Relaxed structures: Pm-3m SrMg(110) on Fm-3m BaS(100)

5 cells of SrMg(110) on 6 of BaS(100), with [1-1-2] along [01-3]; the film is strained by +2.5% and −3.3% in the plane and +1.0% along its normal. The learned potential PET-MAD placed the film on the substrate, for up to three pairs of terminations. DFT then relaxed up to 6 Å on each side of the interface, with the rest of the substrate held and the rest of the film rigid, and the same atoms of each slab alone.

The interface (36 Ba, 20 Mg, 36 S and 20 Sr atoms), relaxed in r2SCAN+rVV10:
112
Lattice="4.517 9.034 0 -9.034 9.034 0 0 0 43.2" pbc="T T F"
S 0.002 0.002 7.593
Ba -2.255 2.259 7.587
S -4.515 4.519 7.593
S 0.002 4.519 7.593
Ba -6.772 6.776 7.587
Ba -2.255 6.776 7.587
Ba 2.262 6.776 7.587
S -4.515 9.036 7.593
S 0.002 9.036 7.593
Ba -6.772 11.293 7.587
Ba -2.255 11.293 7.587
S -4.515 13.553 7.593
S -2.257 2.264 10.719
Ba -4.513 4.521 10.727
Ba 0.004 4.521 10.727
S -6.774 6.781 10.719
S -2.257 6.781 10.719
S 2.26 6.781 10.719
Ba -9.03 9.038 10.727
Ba -4.513 9.038 10.727
Ba 0.004 9.038 10.727
S -6.774 11.298 10.719
S -2.257 11.298 10.719
Ba -4.513 13.555 10.727
S 0 0 13.936
Ba -2.258 2.258 13.936
S -4.517 4.517 13.936
S 0 4.517 13.936
Ba -6.776 6.775 13.936
Ba -2.259 6.775 13.936
Ba 2.259 6.775 13.936
S -4.517 9.034 13.936
S 0 9.034 13.936
Ba -6.776 11.293 13.936
Ba -2.259 11.292 13.936
S -4.517 13.551 13.936
Ba 0 0 17.13
S -2.258 2.258 17.13
Ba -4.517 4.517 17.13
Ba 0 4.517 17.13
S -6.776 6.775 17.13
S -2.259 6.775 17.13
S 2.259 6.775 17.13
Ba -4.517 9.034 17.13
Ba 0 9.034 17.13
S -6.776 11.293 17.13
S -2.259 11.292 17.13
Ba -4.517 13.551 17.13
S -0.025 0.03 20.345
Ba -2.256 6.754 20.301
Ba 2.291 6.753 20.348
S -4.517 9.032 20.259
S 0.026 8.998 20.344
Ba -6.778 11.309 20.302
Ba -2.225 11.264 20.317
Ba 2.227 11.309 20.349
S -4.473 13.525 20.337
S -0.043 13.571 20.339
Ba -2.291 15.832 20.317
S 0 4.515 20.362
Ba -4.516 9.029 23.291
Ba -0.051 0.134 23.495
Ba 0.002 4.512 23.488
S -2.323 6.742 23.451
Ba 0.056 8.887 23.492
S -6.708 11.317 23.453
Ba -4.407 13.48 23.473
Ba -0.107 13.61 23.477
S 2.393 6.686 23.59
S -6.829 6.916 23.59
S -2.2 11.14 23.586
S 2.128 11.369 23.593
Mg -2.586 6.606 26.08
Mg -6.424 11.442 26.084
Sr -6.298 7.808 26.507
Sr -2.721 10.241 26.5
Sr 1.242 11.607 26.559
Sr -5.756 15.47 26.556
Mg -2.272 13.546 26.894
Mg -0.203 0.835 27.08
Mg 0.204 8.173 27.079
Sr 0.006 4.495 27.321
Sr -4.854 5.331 29.546
Mg -0.886 10.813 29.468
Sr -4.165 12.669 29.55
Mg -3.613 16.215 29.464
Mg -4.499 9.003 29.588
Sr -1.432 7.161 29.747
Sr 2.268 9.001 29.732
Sr -7.579 10.836 29.745
Mg -1.823 3.366 29.826
Mg 1.848 5.596 29.826
Sr 0.007 4.488 32.647
Sr -6.317 8.101 32.647
Sr -2.703 9.908 32.647
Sr 0.911 11.715 32.647
Sr -5.413 15.328 32.647
Mg -0.442 0.875 32.704
Mg -3.152 6.295 32.704
Mg 0.462 8.102 32.704
Mg -5.862 11.715 32.704
Mg -2.249 13.522 32.704
Mg -1.794 3.578 35.522
Mg 1.819 5.385 35.522
Mg -4.504 8.998 35.522
Mg -0.891 10.805 35.522
Mg -3.601 16.225 35.522
Sr -4.958 5.383 35.633
Sr -1.345 7.19 35.633
Sr 2.269 8.997 35.633
Sr -7.668 10.804 35.633
Sr -4.055 12.61 35.633

The strained slab of Pm-3m SrMg(110) alone (20 Mg and 20 Sr atoms), relaxed in r2SCAN+rVV10:
40
Lattice="4.517 9.034 0 -9.034 9.034 0 0 0 22.4" pbc="T T F"
Sr 0.024 4.454 6.724
Sr -6.304 8.072 6.724
Sr -2.684 9.876 6.725
Sr 0.926 11.682 6.727
Sr -5.399 15.294 6.729
Mg -0.439 0.838 6.873
Mg -3.141 6.262 6.883
Mg 0.478 8.071 6.88
Mg -5.839 11.689 6.865
Mg -2.237 13.49 6.88
Mg -1.789 3.568 9.644
Mg 1.824 5.371 9.649
Mg -4.494 8.979 9.644
Mg -0.889 10.787 9.65
Mg -3.596 16.213 9.647
Sr -4.954 5.37 9.763
Sr -1.337 7.175 9.761
Sr 2.274 8.986 9.761
Sr -7.661 10.791 9.753
Sr -4.05 12.598 9.761
Mg -0.441 0.868 12.747
Sr 0.008 4.481 12.691
Mg -3.151 6.288 12.747
Sr -6.316 8.094 12.691
Mg 0.463 8.095 12.747
Sr -2.702 9.901 12.691
Mg -5.861 11.708 12.747
Sr 0.911 11.708 12.691
Mg -2.248 13.515 12.747
Sr -5.412 15.321 12.691
Mg -1.793 3.571 15.566
Mg 1.82 5.378 15.566
Mg -4.503 8.991 15.566
Mg -0.89 10.798 15.566
Mg -3.6 16.218 15.566
Sr -4.957 5.376 15.676
Sr -1.344 7.183 15.676
Sr 2.27 8.99 15.676
Sr -7.668 10.797 15.676
Sr -4.054 12.603 15.676
